Relaxed crystal structures

SnS (Cmcm), relaxed in vdW-DF-cx:
{"group": "Cmcm", "cell": {"a": 4.053, "b": 11.345, "c": 4.061}, "sites": [["Sn", "4c", 0, 0.1232, 0.25], ["S", "4c", 0, 0.352, 0.25]]}

SnS (Pnma), relaxed in vdW-DF-cx:
{"group": "Pnma", "cell": {"a": 8.027, "b": 3.982, "c": 5.878}, "sites": [["Sn", "4c", 0.108, 0.25, 0.1894], ["S", "4c", 0.1678, 0.25, 0.6314]]}

SnS (P21/m), relaxed in vdW-DF-cx:
{"group": "P2_1/m", "cell": {"a": 4.096, "b": 4.048, "c": 5.941, "beta": 108.13}, "sites": [["Sn", "2e", 0.1762, 0.25, 0.2429], ["S", "2e", 0.3443, 0.25, 0.7046]]}

SnS (P21/m), relaxed in vdW-DF-cx:
{"group": "P2_1/m", "cell": {"a": 12.059, "b": 3.995, "c": 5.888, "beta": 95.97}, "sites": [["Sn", "2e", 0.071, 0.25, 0.8236], ["S", "2e", 0.1122, 0.25, 0.3922], ["Sn", "2e", 0.2627, 0.75, 0.3645], ["S", "2e", 0.2213, 0.75, 0.915], ["Sn", "2e", 0.4028, 0.25, 0.7778], ["S", "2e", 0.4458, 0.25, 0.2268]]}

SnSe (P21/m), relaxed in vdW-DF-cx:
{"group": "P2_1/m", "cell": {"a": 12.331, "b": 4.163, "c": 6.111, "beta": 96.38}, "sites": [["Sn", "2e", 0.0658, 0.25, 0.8255], ["Se", "2e", 0.1111, 0.25, 0.3917], ["Sn", "2e", 0.2675, 0.75, 0.3702], ["Se", "2e", 0.2218, 0.75, 0.9164], ["Sn", "2e", 0.3979, 0.25, 0.7806], ["Se", "2e", 0.4451, 0.25, 0.2344]]}

Sn3Se2S (P21/m), relaxed in vdW-DF-cx:
{"group": "P2_1/m", "cell": {"a": 12.207, "b": 4.107, "c": 6.075, "beta": 95.9}, "sites": [["Sn", "2e", 0.0677, 0.25, 0.8275], ["Se", "2e", 0.1139, 0.25, 0.3919], ["Sn", "2e", 0.273, 0.75, 0.3708], ["Se", "2e", 0.2261, 0.75, 0.9149], ["Sn", "2e", 0.4057, 0.25, 0.7844], ["S", "2e", 0.4465, 0.25, 0.2187]]}

Sn3SeS2 (P21/m), relaxed in vdW-DF-cx:
{"group": "P2_1/m", "cell": {"a": 12.107, "b": 4.055, "c": 5.995, "beta": 96.83}, "sites": [["Sn", "2e", 0.0761, 0.25, 0.8327], ["Se", "2e", 0.1126, 0.25, 0.3862], ["Sn", "2e", 0.2737, 0.75, 0.3574], ["S", "2e", 0.2261, 0.75, 0.9157], ["Sn", "2e", 0.401, 0.25, 0.7826], ["S", "2e", 0.4477, 0.25, 0.2222]]}
